Relaxed structures: Pm-3m BaMoO3(100) on Fm-3m Li3Sb(100)

5 cells of BaMoO3(100) on 4 of Li3Sb(100), with [02-1] along [011]; the film is strained by +2.4% and +2.4% in the plane and −1.4% along its normal. The learned potential PET-MAD placed the film on the substrate, for up to three pairs of terminations. DFT then relaxed up to 6 Å on each side of the interface, with the rest of the substrate held and the rest of the film rigid, and the same atoms of each slab alone.

The interface (15 Ba, 84 Li, 15 Mo, 45 O and 28 Sb atoms), relaxed in r2SCAN+rVV10:
187
Lattice="9.2287 0 0 0 9.2287 0 0 0 48" pbc="T T F"
Li 0.005 2.277 7.175
Li 4.619 2.277 7.175
Li 0.005 6.891 7.175
Li 4.619 6.891 7.175
Sb 2.309 2.324 8.556
Sb 6.924 2.324 8.556
Sb 2.309 6.938 8.556
Sb 6.924 6.938 8.556
Li 0.004 4.6 8.864
Li 4.619 4.6 8.864
Li 0.004 9.214 8.864
Li 4.619 9.214 8.864
Li 2.311 0.008 10.211
Li 6.925 0.008 10.211
Li 0.002 2.304 10.25
Li 4.616 2.304 10.25
Li 2.311 4.622 10.211
Li 6.925 4.622 10.211
Li 0.002 6.919 10.25
Li 4.616 6.919 10.25
Li 2.309 2.307 11.832
Li 6.923 2.307 11.832
Li 2.309 6.921 11.832
Li 6.923 6.921 11.832
Sb 4.612 0 11.855
Sb 9.226 0 11.855
Sb 4.612 4.614 11.855
Sb 9.226 4.614 11.855
Li 2.307 0 13.44
Li 6.921 0 13.44
Li 0 2.307 13.44
Li 4.614 2.307 13.44
Li 2.307 4.614 13.44
Li 6.921 4.614 13.44
Li 0 6.921 13.44
Li 4.614 6.921 13.44
Li 0 0 15.072
Li 4.614 0 15.072
Sb 2.307 2.307 15.072
Sb 6.921 2.307 15.072
Li 0 4.614 15.072
Li 4.614 4.614 15.072
Sb 2.307 6.921 15.072
Sb 6.921 6.921 15.072
Li 2.307 0 16.703
Li 6.921 0 16.703
Li 0 2.307 16.703
Li 4.614 2.307 16.703
Li 2.307 4.614 16.703
Li 6.921 4.614 16.703
Li 0 6.921 16.703
Li 4.614 6.921 16.703
Sb 0 0 18.335
Sb 4.614 0 18.335
Li 2.307 2.307 18.335
Li 6.921 2.307 18.335
Sb 0 4.614 18.335
Sb 4.614 4.614 18.335
Li 2.307 6.921 18.335
Li 6.921 6.921 18.335
Li 2.307 0 19.966
Li 6.921 0 19.966
Li 0 2.307 19.966
Li 4.614 2.307 19.966
Li 2.307 4.614 19.966
Li 6.921 4.614 19.966
Li 0 6.921 19.966
Li 4.614 6.921 19.966
Li 0 0 21.597
Li 4.614 0 21.597
Sb 2.307 2.307 21.597
Sb 6.921 2.307 21.597
Li 0 4.614 21.597
Li 4.614 4.614 21.597
Sb 2.307 6.921 21.597
Sb 6.921 6.921 21.597
Li 2.307 0 23.229
Li 6.921 0 23.229
Li 0 2.307 23.229
Li 4.614 2.307 23.229
Li 2.307 4.614 23.229
Li 6.921 4.614 23.229
Li 0 6.921 23.229
Li 4.614 6.921 23.229
Sb 0.007 0.006 24.822
Li 2.1 2.323 24.813
Sb 9.212 4.619 24.785
Li 7.125 6.895 24.826
Li 6.668 2.226 24.93
Li 2.581 7.042 24.932
Sb 4.623 9.213 24.854
Sb 4.612 4.608 24.973
Li 8.977 2.328 26.472
Li 2.124 4.673 26.517
Li 0.278 6.934 26.472
Li 4.26 2.155 26.551
Li 7.087 4.562 26.638
Li 4.97 7.003 26.597
Li 7.058 9.174 26.648
Li 2.19 0.071 26.669
Li 4.45 4.509 27.896
Sb 6.366 2.188 28.17
Sb 1.821 2.471 28.176
Sb 7.468 6.827 28.192
Sb 2.827 7.035 28.197
Li 4.684 9.181 28.73
Li 8.652 1.451 29.163
Li 0.577 8.036 29.192
Li 0.979 5.078 29.282
Li 7.478 4.268 29.745
Li 5.305 6.911 29.912
Li 3.896 2.116 29.984
O 4.617 0.035 30.788
Mo 6.481 1.007 30.944
Mo 1.084 2.665 30.937
O 9.188 4.647 30.85
Mo 8.175 6.636 30.939
Mo 2.776 8.266 30.937
O 1.928 0.879 31.018
O 8.405 1.825 30.982
O 0.829 7.469 30.986
O 7.325 8.407 31.025
O 2.837 3.65 31.1
O 6.415 5.57 31.07
O 5.49 2.786 31.151
Mo 4.588 4.605 31.187
O 3.757 6.469 31.158
Ba 0.013 0.035 32.943
Ba 1.747 5.555 32.897
O 6.462 0.94 33.026
O 0.935 2.783 33.022
Ba 7.476 3.721 32.962
O 8.298 6.499 33.02
O 2.789 8.333 33.022
Ba 3.712 1.792 33.083
O 4.632 4.636 33.084
Ba 5.534 7.463 33.053
O 4.622 0.015 35.021
O 1.849 0.927 35.01
Mo 6.495 0.963 35.007
O 8.332 1.878 35.005
Mo 0.939 2.782 34.999
O 5.562 2.784 35.02
O 2.766 3.698 35.009
O 0.008 4.641 34.996
Mo 4.617 4.637 35.026
O 6.478 5.577 35.013
O 3.679 6.485 35.016
Mo 8.309 6.501 35
O 0.918 7.396 34.999
Mo 2.753 8.296 35.005
O 7.4 8.342 35.011
Ba 0.007 0.02 36.949
Ba 3.698 1.866 36.949
Ba 7.389 3.712 36.949
Ba 1.852 5.557 36.949
Ba 5.544 7.403 36.949
O 6.47 0.946 36.975
O 0.932 2.791 36.975
O 4.624 4.637 36.975
O 8.315 6.483 36.975
O 2.778 8.328 36.975
O 4.624 0.023 38.992
O 1.855 0.944 38.992
Mo 6.468 0.945 38.98
O 8.315 1.869 38.992
Mo 0.931 2.791 38.98
O 5.547 2.79 38.992
O 2.778 3.715 38.992
O 0.01 4.636 38.992
Mo 4.623 4.637 38.98
O 6.469 5.56 38.992
O 3.701 6.482 38.992
Mo 8.314 6.483 38.98
O 0.932 7.406 38.992
Mo 2.777 8.328 38.98
O 7.393 8.327 38.992
Ba 0.009 0.022 40.818
Ba 3.701 1.868 40.818
Ba 7.392 3.714 40.818
Ba 1.855 5.56 40.818
Ba 5.547 7.405 40.818
O 6.47 0.942 40.947
O 0.933 2.787 40.947
O 4.624 4.633 40.947
O 8.316 6.479 40.947
O 2.779 8.325 40.947

The strained slab of Pm-3m BaMoO3(100) alone (15 Ba, 15 Mo and 45 O atoms), relaxed in r2SCAN+rVV10:
75
Lattice="9.2287 0 0 0 9.2287 0 0 0 23.04" pbc="T T F"
O 4.614 0.018 6.611
O 1.851 0.953 6.61
O 8.299 1.861 6.612
O 5.54 2.791 6.612
O 2.78 3.707 6.612
O 0.014 4.629 6.609
O 6.469 5.556 6.609
O 3.701 6.484 6.613
O 0.926 7.399 6.612
O 7.386 8.325 6.611
Mo 6.469 0.946 6.671
Mo 0.934 2.79 6.669
Mo 4.621 4.628 6.671
Mo 8.312 6.481 6.669
Mo 2.782 8.325 6.67
Ba 0.011 0.018 8.481
Ba 3.698 1.863 8.488
Ba 7.39 3.711 8.485
Ba 1.853 5.56 8.49
Ba 5.546 7.401 8.491
O 6.462 0.94 8.597
O 0.927 2.788 8.597
O 4.622 4.637 8.596
O 8.31 6.477 8.595
O 2.773 8.328 8.595
O 4.621 0.02 10.572
O 1.852 0.943 10.57
Mo 6.466 0.942 10.577
O 8.311 1.864 10.571
Mo 0.929 2.787 10.577
O 5.544 2.788 10.569
O 2.775 3.71 10.571
O 0.007 4.634 10.572
Mo 4.622 4.634 10.579
O 6.467 5.555 10.572
O 3.698 6.48 10.572
Mo 8.312 6.478 10.579
O 0.929 7.402 10.57
Mo 2.775 8.326 10.578
O 7.388 8.325 10.572
Ba 0.004 0.018 12.508
O 6.467 0.943 12.534
Ba 3.696 1.863 12.508
O 0.93 2.789 12.534
Ba 7.387 3.709 12.508
O 4.621 4.635 12.534
Ba 1.85 5.555 12.508
O 8.313 6.48 12.534
Ba 5.541 7.401 12.508
O 2.776 8.326 12.534
Mo 6.466 0.943 14.539
Mo 0.929 2.789 14.539
Mo 4.62 4.635 14.539
Mo 8.312 6.48 14.539
Mo 2.774 8.326 14.539
O 4.621 0.021 14.551
O 1.853 0.942 14.551
O 8.313 1.867 14.551
O 5.544 2.788 14.551
O 2.775 3.712 14.551
O 0.007 4.634 14.551
O 6.467 5.558 14.551
O 3.699 6.479 14.551
O 0.93 7.404 14.551
O 7.39 8.325 14.551
Ba 0.007 0.02 16.377
Ba 3.699 1.866 16.377
Ba 7.39 3.712 16.377
Ba 1.853 5.557 16.377
Ba 5.544 7.403 16.377
O 6.468 0.939 16.506
O 0.93 2.785 16.506
O 4.622 4.631 16.506
O 8.313 6.476 16.506
O 2.776 8.322 16.506

The interface (15 Ba, 84 Li, 15 Mo, 45 O and 28 Sb atoms), relaxed in r2SCAN+rVV10:
187
Lattice="9.2287 0 0 0 9.2287 0 0 0 48" pbc="T T F"
Li 0.005 2.277 6.913
Li 4.619 2.277 6.913
Li 0.005 6.891 6.913
Li 4.619 6.891 6.913
Sb 2.309 2.324 8.294
Sb 6.924 2.324 8.294
Sb 2.309 6.938 8.294
Sb 6.924 6.938 8.294
Li 0.004 4.6 8.602
Li 4.619 4.6 8.602
Li 0.004 9.214 8.602
Li 4.619 9.214 8.602
Li 2.311 0.008 9.95
Li 6.925 0.008 9.95
Li 2.311 4.622 9.95
Li 6.925 4.622 9.95
Li 0.002 2.304 9.988
Li 4.616 2.304 9.988
Li 0.002 6.919 9.988
Li 4.616 6.919 9.988
Sb 4.612 0 11.593
Sb 9.226 0 11.593
Li 2.309 2.307 11.57
Li 6.923 2.307 11.57
Sb 4.612 4.614 11.593
Sb 9.226 4.614 11.593
Li 2.309 6.921 11.57
Li 6.923 6.921 11.57
Li 2.307 0 13.178
Li 6.921 0 13.178
Li 0 2.307 13.178
Li 4.614 2.307 13.178
Li 2.307 4.614 13.178
Li 6.921 4.614 13.178
Li 0 6.921 13.178
Li 4.614 6.921 13.178
Li 0 0 14.81
Li 4.614 0 14.81
Sb 2.307 2.307 14.81
Sb 6.921 2.307 14.81
Li 0 4.614 14.81
Li 4.614 4.614 14.81
Sb 2.307 6.921 14.81
Sb 6.921 6.921 14.81
Li 2.307 0 16.441
Li 6.921 0 16.441
Li 0 2.307 16.441
Li 4.614 2.307 16.441
Li 2.307 4.614 16.441
Li 6.921 4.614 16.441
Li 0 6.921 16.441
Li 4.614 6.921 16.441
Sb 0 0 18.073
Sb 4.614 0 18.073
Li 2.307 2.307 18.073
Li 6.921 2.307 18.073
Sb 0 4.614 18.073
Sb 4.614 4.614 18.073
Li 2.307 6.921 18.073
Li 6.921 6.921 18.073
Li 2.307 0 19.704
Li 6.921 0 19.704
Li 0 2.307 19.704
Li 4.614 2.307 19.704
Li 2.307 4.614 19.704
Li 6.921 4.614 19.704
Li 0 6.921 19.704
Li 4.614 6.921 19.704
Li 0 0 21.336
Li 4.614 0 21.336
Sb 2.307 2.307 21.336
Sb 6.921 2.307 21.336
Li 0 4.614 21.336
Li 4.614 4.614 21.336
Sb 2.307 6.921 21.336
Sb 6.921 6.921 21.336
Li 2.307 0 22.967
Li 6.921 0 22.967
Li 0 2.307 22.967
Li 4.614 2.307 22.967
Li 2.307 4.614 22.967
Li 6.921 4.614 22.967
Li 0 6.921 22.967
Li 4.614 6.921 22.967
Sb 9.205 0.07 24.607
Li 2.495 2.388 24.594
Sb 4.575 4.54 24.604
Sb 0.038 4.69 24.604
Li 2.121 6.843 24.59
Sb 4.637 9.16 24.61
Li 7.121 2.195 24.671
Li 6.721 7.034 24.673
Li 6.921 4.613 26.007
Li 2.305 0.001 26.075
Li 4.814 2.085 26.222
Li 0.28 2.466 26.208
Li 4.331 6.765 26.206
Li 9.032 7.147 26.219
Li 2.304 4.617 26.506
Li 6.924 0.001 26.622
Li 5.066 4.151 27.638
Li 8.769 5.088 27.643
Li 0.578 0.452 27.939
Li 4.045 8.786 27.926
Sb 2.805 2.225 28.028
Sb 7.504 2.498 27.954
Sb 6.337 6.731 27.951
Sb 1.808 7.012 28.026
Li 5.555 1.84 29.517
Li 0.634 3.373 29.464
Li 3.975 5.875 29.464
Li 8.273 7.416 29.516
O 5.842 1.823 31.297
O 0.463 3.678 31.264
Ba 6.916 4.629 31.274
O 4.14 5.579 31.265
O 7.986 7.437 31.297
O 2.299 0.014 31.462
Ba 8.733 0.943 31.451
Ba 3.158 2.774 31.497
Ba 1.444 6.484 31.496
Ba 5.093 8.316 31.451
Mo 2.299 0.015 33.327
O 6.914 0.015 33.287
O 1.332 1.877 33.338
Mo 5.963 1.901 33.308
O 7.807 2.8 33.263
Mo 0.4 3.713 33.305
O 5.085 3.727 33.291
O 2.3 4.629 33.325
Mo 4.201 5.545 33.305
O 8.744 5.531 33.29
O 6.023 6.459 33.263
O 3.268 7.382 33.337
Mo 7.866 7.358 33.307
O 4.152 0.952 33.367
O 0.448 8.306 33.367
O 2.3 0.015 35.319
Ba 8.745 0.933 35.323
O 6 1.88 35.316
Ba 3.207 2.795 35.331
O 0.427 3.712 35.317
Ba 6.915 4.63 35.333
O 4.173 5.547 35.317
Ba 1.393 6.464 35.331
O 7.828 7.378 35.316
Ba 5.083 8.326 35.323
Mo 2.3 0.015 37.267
O 6.916 0.016 37.27
O 4.146 0.938 37.271
O 1.379 1.862 37.27
Mo 5.991 1.86 37.267
O 7.838 2.784 37.271
Mo 0.454 3.706 37.267
O 5.07 3.707 37.27
O 2.3 4.629 37.271
Mo 4.145 5.552 37.267
O 8.762 5.553 37.27
O 5.992 6.475 37.271
O 3.224 7.399 37.27
Mo 7.837 7.397 37.267
O 0.455 8.321 37.271
O 2.3 0.013 39.251
Ba 8.76 0.938 39.344
O 5.991 1.859 39.251
Ba 3.223 2.783 39.344
O 0.454 3.705 39.251
Ba 6.914 4.629 39.344
O 4.145 5.55 39.251
Ba 1.377 6.475 39.344
O 7.837 7.396 39.251
Ba 5.068 8.321 39.344
Mo 2.306 0.016 41.158
O 6.915 0.018 41.241
O 4.141 0.936 41.239
O 1.378 1.864 41.241
Mo 5.998 1.862 41.158
O 7.832 2.782 41.239
Mo 0.461 3.708 41.158
O 5.069 3.71 41.241
O 2.295 4.627 41.239
Mo 4.152 5.554 41.158
O 8.761 5.556 41.241
O 5.986 6.473 41.239
O 3.224 7.401 41.241
Mo 7.844 7.399 41.158
O 0.449 8.319 41.239

The strained slab of Pm-3m BaMoO3(100) alone (15 Ba, 15 Mo and 45 O atoms), relaxed in r2SCAN+rVV10:
75
Lattice="9.2287 0 0 0 9.2287 0 0 0 23.04" pbc="T T F"
O 2.3 0.022 6.566
O 5.992 1.867 6.566
O 0.454 3.714 6.566
O 4.145 5.56 6.566
O 7.836 7.406 6.566
Ba 8.756 0.946 6.711
Ba 3.22 2.792 6.711
Ba 6.912 4.639 6.711
Ba 1.376 6.484 6.711
Ba 5.066 8.329 6.711
Mo 2.299 0.023 8.536
O 6.913 0.023 8.54
O 4.145 0.946 8.539
O 1.376 1.869 8.539
Mo 5.99 1.869 8.536
O 7.836 2.792 8.539
Mo 0.453 3.714 8.535
O 5.068 3.715 8.539
O 2.299 4.638 8.539
Mo 4.145 5.561 8.536
O 8.759 5.56 8.539
O 5.99 6.484 8.539
O 3.222 7.406 8.54
Mo 7.836 7.406 8.536
O 0.453 8.329 8.539
O 2.298 0.024 10.544
O 5.989 1.869 10.544
O 0.452 3.715 10.544
O 4.144 5.561 10.544
O 7.835 7.406 10.544
Ba 8.758 0.946 10.57
Ba 3.221 2.792 10.57
Ba 6.912 4.638 10.57
Ba 1.375 6.483 10.57
Ba 5.067 8.329 10.57
Mo 2.298 0.024 12.5
O 6.914 0.025 12.503
O 4.144 0.947 12.504
O 1.377 1.871 12.503
Mo 5.989 1.869 12.5
O 7.836 2.793 12.504
Mo 0.452 3.715 12.5
O 5.069 3.716 12.503
O 2.299 4.638 12.504
Mo 4.144 5.561 12.5
O 8.76 5.562 12.503
O 5.99 6.484 12.504
O 3.223 7.408 12.503
Mo 7.835 7.407 12.5
O 0.453 8.33 12.504
O 2.298 0.022 14.484
O 5.989 1.868 14.484
O 0.452 3.714 14.484
O 4.144 5.559 14.484
O 7.835 7.405 14.484
Ba 8.758 0.947 14.578
Ba 3.221 2.792 14.578
Ba 6.912 4.638 14.578
Ba 1.375 6.484 14.578
Ba 5.067 8.33 14.578
Mo 2.305 0.025 16.391
Mo 5.996 1.871 16.391
Mo 0.459 3.717 16.391
Mo 4.15 5.563 16.391
Mo 7.842 7.408 16.391
O 6.913 0.027 16.475
O 4.139 0.945 16.472
O 1.376 1.873 16.475
O 7.83 2.791 16.472
O 5.068 3.719 16.475
O 2.293 4.636 16.472
O 8.759 5.564 16.475
O 5.985 6.482 16.472
O 3.222 7.41 16.475
O 0.447 8.328 16.472
